Relaxed crystal structures

BiIn3Te6 (R-3m), relaxed in r2SCAN+rVV10:
{"group": "R-3m", "cell": {"a": 4.38, "c": 62.503}, "sites": [["Bi", "3a", 0, 0, 0], ["In", "3b", 0, 0, 0.5], ["In", "6c", 0, 0, 0.2378], ["Te", "6c", 0, 0, 0.0749], ["Te", "6c", 0, 0, 0.1925], ["Te", "6c", 0, 0, 0.3041]]}

BiIn3Te6 (P-31m), relaxed in r2SCAN+rVV10:
{"group": "P-31m", "cell": {"a": 7.616, "c": 14.551}, "sites": [["Bi", "2c", "1/3", "2/3", 0], ["Te", "6k", 0.2941, 0, 0.1085], ["In", "6k", 0.3407, 0, 0.2937], ["Te", "6k", 0.6701, 0, 0.3844]]}

BiIn3Te6 (P21/m), relaxed in r2SCAN+rVV10:
{"group": "P2_1/m", "cell": {"a": 7.679, "b": 4.381, "c": 21.872, "beta": 95.54}, "sites": [["Bi", "2e", 0.7212, 0.25, 0.0008], ["Te", "2e", 0.1033, 0.25, 0.0792], ["Te", "2e", 0.6033, 0.75, 0.0868], ["In", "2e", 0.1991, 0.25, 0.2035], ["Te", "2e", 0.5515, 0.25, 0.2367], ["Te", "2e", 0.987, 0.75, 0.2389], ["In", "2e", 0.5426, 0.25, 0.3597], ["In", "2e", 0.0487, 0.75, 0.3654], ["Te", "2e", 0.8915, 0.25, 0.4227], ["Te", "2e", 0.3961, 0.75, 0.4228]]}

BiIn3Te6 (P3m1), relaxed in r2SCAN+rVV10:
{"group": "P3m1", "cell": {"a": 4.347, "c": 42.089}, "sites": [["Te", "1a", 0, 0, 0], ["Bi", "1b", "1/3", "2/3", 0.0414], ["Te", "1c", "2/3", "1/3", 0.0896], ["Bi", "1a", 0, 0, 0.1395], ["Te", "1b", "1/3", "2/3", 0.1805], ["Te", "1c", "2/3", "1/3", 0.2518], ["In", "1a", 0, 0, 0.2871], ["Te", "1b", "1/3", "2/3", 0.3288], ["In", "1b", "1/3", "2/3", 0.3939], ["Te", "1c", "2/3", "1/3", 0.4254], ["Te", "1a", 0, 0, 0.5007], ["In", "1b", "1/3", "2/3", 0.5358], ["Te", "1c", "2/3", "1/3", 0.5776], ["In", "1c", "2/3", "1/3", 0.6427], ["Te", "1a", 0, 0, 0.6742], ["Te", "1b", "1/3", "2/3", 0.7495], ["In", "1c", "2/3", "1/3", 0.7847], ["Te", "1a", 0, 0, 0.8264], ["In", "1a", 0, 0, 0.8915], ["Te", "1b", "1/3", "2/3", 0.9231]]}

BiIn3Te6 (R3m), relaxed in r2SCAN+rVV10:
{"group": "R3m", "cell": {"a": 4.383, "c": 63.311}, "sites": [["Te", "3a", 0, 0, 0], ["Bi", "3a", "1/3", "2/3", 0.0273], ["Te", "3a", "2/3", "1/3", 0.0577], ["In", "3a", "2/3", "1/3", 0.1008], ["Te", "3a", 0, 0, 0.1213], ["Te", "3a", "1/3", "2/3", 0.1704], ["In", "3a", "2/3", "1/3", 0.1936], ["Te", "3a", 0, 0, 0.2211], ["In", "3a", 0, 0, 0.2644], ["Te", "3a", "1/3", "2/3", 0.285]]}

BiIn3Te6 (P21/m), relaxed in r2SCAN+rVV10:
{"group": "P2_1/m", "cell": {"a": 7.658, "b": 13.341, "c": 21.78, "beta": 96.81}, "sites": [["Bi", "2e", 0.752, 0.25, 0.002], ["Bi", "4f", 0.7439, 0.6019, -0.0027], ["Te", "2e", 0.1154, 0.25, 0.0881], ["Te", "4f", 0.1098, 0.5815, 0.0793], ["Te", "4f", 0.6174, 0.4201, 0.082], ["Te", "2e", 0.6067, 0.75, 0.0843], ["In", "4f", 0.1422, 0.5817, 0.2079], ["In", "4f", 0.6285, 0.403, 0.2114], ["Te", "2e", 0.4756, 0.25, 0.269], ["Te", "4f", 0.5084, 0.599, 0.2416], ["Te", "4f", 0.0025, 0.3999, 0.2436], ["Te", "2e", 0.9528, 0.75, 0.244], ["In", "4f", 0.5257, 0.5751, 0.3717], ["In", "4f", 0.0449, 0.408, 0.3762], ["In", "2e", 0.0357, 0.75, 0.3741], ["Te", "2e", 0.8679, 0.25, 0.4219], ["Te", "4f", 0.8842, 0.5814, 0.4246], ["Te", "4f", 0.3988, 0.4039, 0.4181], ["Te", "2e", 0.3909, 0.75, 0.4248]]}

BiIn3Te6 (P21/c), relaxed in r2SCAN+rVV10:
{"group": "P2_1/a", "cell": {"a": 7.618, "b": 8.789, "c": 21.86, "beta": 94.77}, "sites": [["Bi", "4e", 0.7211, 0.1248, -0.0064], ["Te", "4e", 0.0946, 0.1225, 0.0801], ["Te", "4e", 0.1118, 0.6211, 0.0866], ["In", "4e", 0.1786, 0.1204, 0.2054], ["Te", "4e", 0.5482, 0.0874, 0.2381], ["Te", "4e", 0.5014, 0.6384, 0.2367], ["In", "4e", 0.5486, 0.124, 0.3643], ["In", "4e", 0.5505, 0.6242, 0.3604], ["Te", "4e", 0.898, 0.1253, 0.4229], ["Te", "4e", 0.8967, 0.6274, 0.4227]]}

BiIn3Te6 (P-31c), relaxed in r2SCAN+rVV10:
{"group": "P-31c", "cell": {"a": 12.039, "c": 7.161}, "sites": [["Bi", "2c", "1/3", "2/3", 0.25], ["In", "6h", 0.5143, 0.4857, 0.25], ["Te", "12i", 0.705, 0.1323, -0.0213]]}

BiIn3Te6 (P21/m), relaxed in r2SCAN+rVV10:
{"group": "P2_1/m", "cell": {"a": 7.627, "b": 4.325, "c": 85.675, "beta": 90.59}, "sites": [["In", "2e", 0.7051, 0.25, -0.0013], ["Te", "2e", 0.0933, 0.25, 0.0176], ["Te", "2e", 0.6091, 0.75, 0.0202], ["In", "2e", 0.1473, 0.25, 0.0495], ["Te", "2e", 0.4934, 0.25, 0.0581], ["Te", "2e", 0.9239, 0.75, 0.0588], ["In", "2e", 0.456, 0.25, 0.0894], ["In", "2e", 0.9622, 0.75, 0.0909], ["Te", "2e", 0.7889, 0.25, 0.1056], ["Te", "2e", 0.2944, 0.75, 0.1058], ["Te", "2e", 0.9706, 0.75, 0.1452], ["Te", "2e", 0.4651, 0.25, 0.1451], ["In", "2e", 0.7973, 0.25, 0.16], ["In", "2e", 0.3034, 0.75, 0.1615], ["Te", "2e", 0.8354, 0.25, 0.1921], ["Te", "2e", 0.266, 0.75, 0.1927], ["In", "2e", 0.6121, 0.75, 0.2014], ["Te", "2e", 0.1505, 0.25, 0.2306], ["Te", "2e", 0.6662, 0.75, 0.2333], ["In", "2e", 0.0545, 0.75, 0.2522], ["In", "2e", 0.4647, 0.25, 0.2495], ["Te", "2e", 0.8529, 0.25, 0.2684], ["Te", "2e", 0.3686, 0.75, 0.2711], ["In", "2e", 0.9069, 0.25, 0.3004], ["Te", "2e", 0.253, 0.25, 0.309], ["Te", "2e", 0.6836, 0.75, 0.3096], ["In", "2e", 0.2156, 0.25, 0.3403], ["In", "2e", 0.722, 0.75, 0.3417], ["Te", "2e", 0.5485, 0.25, 0.3565], ["Te", "2e", 0.0541, 0.75, 0.3567], ["Te", "2e", 0.2269, 0.25, 0.3944], ["Te", "2e", 0.727, 0.75, 0.3944], ["Bi", "2e", 0.8976, 0.25, 0.4144], ["Bi", "2e", 0.3978, 0.75, 0.4145], ["Te", "2e", 0.5699, 0.25, 0.4384], ["Te", "2e", 0.0699, 0.75, 0.4384], ["Bi", "2e", 0.2419, 0.25, 0.4624], ["Bi", "2e", 0.7419, 0.75, 0.4624], ["Te", "2e", 0.9128, 0.25, 0.4825], ["Te", "2e", 0.4129, 0.75, 0.4825]]}

BiIn3Te6 (Pnma), relaxed in r2SCAN+rVV10:
{"group": "Pnma", "cell": {"a": 7.214, "b": 4.415, "c": 44.844}, "sites": [["Bi", "4c", 0.743, 0.25, -0.007], ["Te", "4c", 0.0863, 0.25, 0.0498], ["Te", "4c", 0.6091, 0.75, 0.0374], ["In", "4c", 0.235, 0.25, 0.1065], ["Te", "4c", 0.6353, 0.25, 0.1062], ["In", "4c", 0.7403, 0.75, 0.1424], ["Te", "4c", 0.1371, 0.75, 0.1437], ["Te", "4c", 0.5746, 0.75, 0.1981], ["In", "4c", 0.7592, 0.25, 0.2272], ["Te", "4c", 0.1302, 0.25, 0.2152]]}

In2Te3 (P2/m), relaxed in r2SCAN+rVV10:
{"group": "P2/m", "cell": {"a": 7.636, "b": 4.356, "c": 21.821, "beta": 96.14}, "sites": [["In", "2m", 0.2043, 0, 0.0398], ["Te", "2m", 0.8831, 0, 0.0868], ["Te", "2n", 0.4362, 0.5, 0.0786], ["In", "2n", 0.3868, 0.5, 0.2034], ["Te", "2n", 0.0474, 0.5, 0.2322], ["Te", "2m", 0.6191, 0, 0.2402], ["In", "2n", 0.1245, 0.5, 0.3565], ["In", "2m", 0.622, 0, 0.3672], ["Te", "2n", 0.8175, 0.5, 0.4231], ["Te", "2m", 0.3037, 0, 0.4221]]}

BiIn3Te6 (P1), relaxed in r2SCAN+rVV10:
{"group": "P1", "cell": {"a": 8.687, "b": 8.793, "c": 42.976, "alpha": 89.78, "beta": 89.53, "gamma": 119.88}, "sites": [["In", "1a", 0.99, 0.98, 0], ["In", "1a", 0.4914, 0.9803, -0.0004], ["In", "1a", 0.0661, 0.5688, 0.0208], ["In", "1a", 0.5149, 0.5665, 0.0098], ["Te", "1a", 0.1942, 0.3541, 0.0459], ["Te", "1a", 0.7002, 0.3859, 0.0395], ["Te", "1a", 0.2114, 0.9114, 0.0449], ["Te", "1a", 0.6992, 0.8906, 0.0432], ["In", "1a", 0.2412, 0.4251, 0.1108], ["In", "1a", 0.7159, 0.4336, 0.1054], ["Te", "1a", 0.3831, 0.2252, 0.1314], ["Te", "1a", 0.8654, 0.2157, 0.1212], ["Te", "1a", 0.3917, 0.7794, 0.1194], ["Te", "1a", 0.9072, 0.7848, 0.1193], ["In", "1a", 0.8544, 0.2305, 0.1858], ["In", "1a", 0.3815, 0.7523, 0.1827], ["In", "1a", 0.8699, 0.7361, 0.1823], ["Te", "1a", 0.0716, 0.0868, 0.2051], ["Te", "1a", 0.5298, 0.0627, 0.2159], ["Te", "1a", 0.0374, 0.57, 0.2127], ["Te", "1a", 0.5136, 0.5274, 0.2041], ["In", "1a", 0.0231, 0.0666, 0.2699], ["In", "1a", 0.5352, 0.5796, 0.2686], ["Te", "1a", 0.1675, 0.4267, 0.2878], ["Te", "1a", 0.6994, 0.3983, 0.2879], ["Te", "1a", 0.1926, 0.89, 0.2884], ["Te", "1a", 0.658, 0.9363, 0.2863], ["In", "1a", 0.1823, 0.4024, 0.352], ["In", "1a", 0.6799, 0.4066, 0.3504], ["In", "1a", 0.1774, 0.9037, 0.3509], ["In", "1a", 0.6859, 0.8997, 0.3504], ["Te", "1a", 0.3444, 0.2335, 0.3824], ["Te", "1a", 0.8424, 0.2329, 0.3811], ["Te", "1a", 0.3463, 0.7355, 0.3812], ["Te", "1a", 0.8441, 0.732, 0.3832], ["Te", "1a", 0.1754, 0.4008, 0.4571], ["Te", "1a", 0.6757, 0.4001, 0.4571], ["Te", "1a", 0.1759, 0.9004, 0.4571], ["Te", "1a", 0.6754, 0.9008, 0.4571], ["Bi", "1a", 0.0073, 0.0664, 0.4968], ["Bi", "1a", 0.5073, 0.0662, 0.497], ["Bi", "1a", 0.0074, 0.5662, 0.497], ["Bi", "1a", 0.5072, 0.5663, 0.4969], ["Te", "1a", 0.339, 0.2326, 0.5447], ["Te", "1a", 0.8392, 0.2324, 0.5447], ["Te", "1a", 0.3392, 0.7325, 0.5447], ["Te", "1a", 0.8391, 0.7328, 0.5447], ["Bi", "1a", 0.171, 0.3987, 0.5921], ["Bi", "1a", 0.6709, 0.3988, 0.5921], ["Bi", "1a", 0.1709, 0.8989, 0.5921], ["Bi", "1a", 0.671, 0.8988, 0.5922], ["Te", "1a", 0.0028, 0.0649, 0.632], ["Te", "1a", 0.5029, 0.0651, 0.6321], ["Te", "1a", 0.0025, 0.5643, 0.6321], ["Te", "1a", 0.5025, 0.5641, 0.6321], ["Te", "1a", 0.3316, 0.2315, 0.708], ["Te", "1a", 0.8368, 0.2319, 0.7079], ["Te", "1a", 0.3339, 0.7291, 0.7065], ["Te", "1a", 0.8341, 0.7298, 0.7062], ["In", "1a", -0.0072, 0.0532, 0.7385], ["In", "1a", 0.4957, 0.0577, 0.7363], ["In", "1a", -0.001, 0.5651, 0.7385], ["In", "1a", 0.5009, 0.5649, 0.7385], ["Te", "1a", 0.0155, 0.1059, 0.8029], ["Te", "1a", 0.5107, 0.0944, 0.8007], ["Te", "1a", 0.9777, 0.5322, 0.8011], ["Te", "1a", 0.4811, 0.531, 0.8011], ["In", "1a", 0.1464, 0.8753, 0.8192], ["In", "1a", 0.6507, 0.8738, 0.8193], ["Te", "1a", 0.1495, 0.3724, 0.874], ["Te", "1a", 0.6468, 0.3675, 0.8756], ["Te", "1a", 0.1653, 0.8537, 0.8841], ["Te", "1a", 0.6006, 0.8538, 0.8843], ["In", "1a", 0.3045, 0.2098, 0.905], ["In", "1a", 0.8277, 0.2097, 0.9052], ["In", "1a", 0.8064, 0.7051, 0.9033], ["Te", "1a", 0.3315, 0.1883, 0.9685], ["Te", "1a", 0.8327, 0.1847, 0.9687], ["Te", "1a", 0.3018, 0.654, 0.9674], ["Te", "1a", 0.817, 0.6524, 0.966]]}

BiIn3Te6 (R-3m), relaxed in r2SCAN+rVV10:
{"group": "R-3m", "cell": {"a": 4.293, "c": 119.634}, "sites": [["Te", "3a", 0, 0, 0], ["Bi", "6c", "1/3", "2/3", 0.0175], ["Te", "6c", "2/3", "1/3", 0.0322], ["Te", "6c", 0, 0, 0.0571], ["In", "6c", "1/3", "2/3", 0.0694], ["Te", "6c", "2/3", "1/3", 0.0858], ["In", "6c", 0, 0, 0.102], ["Te", "6c", "1/3", "2/3", 0.1144], ["Te", "6c", "2/3", "1/3", 0.1381], ["In", "6c", 0, 0, 0.1504], ["Te", "3b", 0, 0, 0.5]]}

BiIn3Te6 (P21/m), relaxed in r2SCAN:
{"group": "P2_1/m", "cell": {"a": 7.751, "b": 4.421, "c": 22.311, "beta": 95.59}, "sites": [["Bi", "2e", 0.7219, 0.25, -0.0007], ["Te", "2e", 0.1042, 0.25, 0.0796], ["Te", "2e", 0.6047, 0.75, 0.0833], ["In", "2e", 0.1965, 0.25, 0.202], ["Te", "2e", 0.5457, 0.25, 0.2363], ["Te", "2e", 0.9893, 0.75, 0.2381], ["In", "2e", 0.5401, 0.25, 0.3572], ["In", "2e", 0.0479, 0.75, 0.3625], ["Te", "2e", 0.8899, 0.25, 0.4178], ["Te", "2e", 0.3942, 0.75, 0.4187]]}

BiIn3Te6 (P-1), relaxed in r2SCAN+rVV10:
{"group": "P-1", "cell": {"a": 8.697, "b": 8.786, "c": 11.173, "alpha": 77.87, "beta": 87.93, "gamma": 60.5}, "sites": [["Bi", "2i", 0.2287, 0.2677, 0.4969], ["In", "2i", 0.0647, 0.6679, 0.2208], ["In", "2i", 0.2836, 0.0805, 0.0722], ["In", "2i", 0.4298, 0.8297, 0.759], ["Te", "2i", 0.0748, 0.7253, 0.9707], ["Te", "2i", 0.078, 0.04, 0.6587], ["Te", "2i", 0.1052, 0.5288, 0.6695], ["Te", "2i", 0.3909, 0.9725, 0.3306], ["Te", "2i", 0.4107, 0.4763, 0.3413], ["Te", "2i", 0.4851, 0.257, 0.9849]]}

BiIn3Te6 (P-1), relaxed in r2SCAN:
{"group": "P-1", "cell": {"a": 8.855, "b": 9.358, "c": 11.252, "alpha": 77.39, "beta": 86.92, "gamma": 58.33}, "sites": [["Bi", "2i", 0.2286, 0.2683, 0.4967], ["In", "2i", 0.0722, 0.6582, 0.2212], ["In", "2i", 0.2826, 0.0867, 0.0728], ["In", "2i", 0.4236, 0.844, 0.7594], ["Te", "2i", 0.0776, 0.7209, 0.9715], ["Te", "2i", 0.0708, 0.0622, 0.6585], ["Te", "2i", 0.1044, 0.5164, 0.6694], ["Te", "2i", 0.3885, 0.9842, 0.3295], ["Te", "2i", 0.4202, 0.4507, 0.3403], ["Te", "2i", 0.4903, 0.2405, 0.9861]]}
